Relaxed crystal structures

K4RuO4 (I4/m), relaxed in r2SCAN:
{"group": "I4/m", "cell": {"a": 7.771, "c": 5.389}, "sites": [["K", "8h", 0.2053, 0.4075, 0], ["Ru", "2a", 0, 0, 0], ["O", "8h", 0.0741, 0.7676, 0]]}
